Relaxed structures from a DFT study of these cases:
- Ga in place of one Nb atom in the top plane of the Nb(110) surface
- Ga in place of one Nb atom 2.2 Å below the Nb(110) surface
- Ga in place of one Nb atom 4.6 Å below the Nb(110) surface

They can include metastable forms, forms that only their symmetry keeps from distorting, and reference structures, such as a clean host or a free molecule. Many lattices were held, and may come from another functional. Learned potentials proposed many of the starting structures, and made any amorphous part.

A slab (1 Ga and 47 Nb atoms), relaxed in rev-vdW-DF2 with the first 16 atoms held:
48
Lattice="8.0564 0 0 -2.6855 7.5957 0 0 0 25.1" pbc="T T F"
Nb 4.028 0 5.5
Nb 6.714 0.949 5.5
Nb 1.343 1.899 5.5
Nb 4.028 2.848 5.5
Nb -1.343 3.798 5.5
Nb 1.343 4.747 5.5
Nb 4.028 5.697 5.5
Nb -1.343 6.646 5.5
Nb 0 0 7.826
Nb 2.686 0.949 7.826
Nb 5.371 1.899 7.826
Nb 0 2.848 7.826
Nb 2.686 3.798 7.826
Nb 5.371 4.747 7.826
Nb 0 5.697 7.826
Nb 2.686 6.646 7.826
Nb 4.028 0 10.145
Nb -1.342 3.798 10.145
Nb 6.717 0.948 10.156
Nb 1.342 1.898 10.158
Nb 4.033 2.845 10.154
Nb 1.339 4.751 10.154
Nb 4.03 5.698 10.158
Nb -1.345 6.648 10.156
Nb 0.001 0.001 12.512
Nb 2.675 0.947 12.49
Nb 5.359 1.909 12.451
Nb 0.002 2.838 12.49
Nb 2.687 3.799 12.462
Nb 5.371 4.759 12.49
Nb 0.014 5.688 12.451
Nb 2.697 6.65 12.49
Nb 4.03 0.001 14.797
Nb 6.694 0.966 14.791
Nb 1.342 1.896 14.85
Nb 4.032 2.847 14.81
Nb -1.341 3.798 14.797
Nb 1.342 4.75 14.81
Nb 4.032 5.701 14.85
Nb -1.319 6.631 14.791
Nb 2.767 0.998 17.031
Nb 5.444 1.85 17.044
Nb 0.022 2.94 17.031
Nb 5.354 4.657 17.031
Nb -0.068 5.747 17.045
Nb 2.608 6.598 17.031
Ga 0.002 0.001 17.052
Nb 2.688 3.798 17.094

A slab (1 Ga and 47 Nb atoms), relaxed in rev-vdW-DF2 with the first 16 atoms held:
48
Lattice="8.0564 0 0 -2.6855 7.5957 0 0 0 25.1" pbc="T T F"
Nb 4.028 0 5.5
Nb 6.714 0.949 5.5
Nb 1.343 1.899 5.5
Nb 4.028 2.848 5.5
Nb -1.343 3.798 5.5
Nb 1.343 4.747 5.5
Nb 4.028 5.697 5.5
Nb -1.343 6.646 5.5
Nb 0 0 7.826
Nb 2.686 0.949 7.826
Nb 5.371 1.899 7.826
Nb 0 2.848 7.826
Nb 2.686 3.798 7.826
Nb 5.371 4.747 7.826
Nb 0 5.697 7.826
Nb 2.686 6.646 7.826
Nb 4.011 0.011 10.131
Nb 1.343 1.898 10.139
Nb -1.325 3.785 10.131
Nb 6.709 0.939 10.167
Nb 4.033 2.857 10.166
Nb 1.35 4.754 10.166
Nb 4.028 5.696 10.152
Nb -1.35 6.637 10.167
Nb 5.378 4.74 12.446
Nb 2.679 6.648 12.446
Nb 2.683 0.949 12.487
Nb 5.371 1.896 12.465
Nb 0.003 2.844 12.487
Nb 2.704 3.821 12.5
Nb 0 5.694 12.465
Nb 5.353 7.567 12.5
Nb 6.698 0.943 14.805
Nb 1.344 1.895 14.803
Nb 4.046 2.848 14.805
Nb 6.671 3.826 14.788
Nb 1.341 4.761 14.805
Ga 4.029 5.694 14.754
Nb -1.339 6.625 14.805
Nb 1.389 7.561 14.788
Nb 2.694 0.942 16.968
Nb -0.003 2.85 16.968
Nb 2.729 3.853 17.005
Nb 5.383 4.735 17.049
Nb 2.676 6.65 17.049
Nb 5.326 7.526 17.003
Nb 5.372 1.895 17.064
Nb 0.002 5.692 17.064

A slab (1 Ga and 47 Nb atoms), relaxed in rev-vdW-DF2 with the first 16 atoms held:
48
Lattice="8.0564 0 0 -2.6855 7.5957 0 0 0 25.1" pbc="T T F"
Nb 4.028 0 5.5
Nb 6.714 0.949 5.5
Nb 1.343 1.899 5.5
Nb 4.028 2.848 5.5
Nb -1.343 3.798 5.5
Nb 1.343 4.747 5.5
Nb 4.028 5.697 5.5
Nb -1.343 6.646 5.5
Nb 0 0 7.826
Nb 2.686 0.949 7.826
Nb 5.371 1.899 7.826
Nb 0 2.848 7.826
Nb 2.686 3.798 7.826
Nb 5.371 4.747 7.826
Nb 0 5.697 7.826
Nb 2.686 6.646 7.826
Nb 6.711 0.951 10.128
Nb 1.343 1.899 10.146
Nb 4.031 2.846 10.128
Nb 4.028 5.696 10.146
Nb 4.037 0.012 10.16
Nb 6.705 3.785 10.16
Nb 1.349 4.743 10.175
Nb -1.349 6.65 10.175
Nb 8.008 0.034 12.461
Nb 2.674 0.954 12.458
Ga 5.372 1.898 12.486
Nb 0.013 2.841 12.457
Nb 2.736 3.762 12.461
Nb 5.362 4.755 12.458
Nb 0.001 5.696 12.462
Nb 2.696 6.636 12.457
Nb 4.043 0.015 14.761
Nb 6.721 0.944 14.814
Nb 1.345 1.896 14.783
Nb 4.026 2.849 14.815
Nb 6.703 3.777 14.761
Nb 1.345 4.745 14.765
Nb 4.031 5.694 14.783
Nb -1.34 6.643 14.765
Nb 2.698 0.949 17.003
Nb 5.374 1.895 17.029
Nb -0.007 2.84 17.003
Nb 2.653 3.819 17.043
Nb 5.374 4.733 17.003
Nb 0.003 5.692 17.035
Nb 2.689 6.652 17.003
Nb -2.646 7.567 17.044
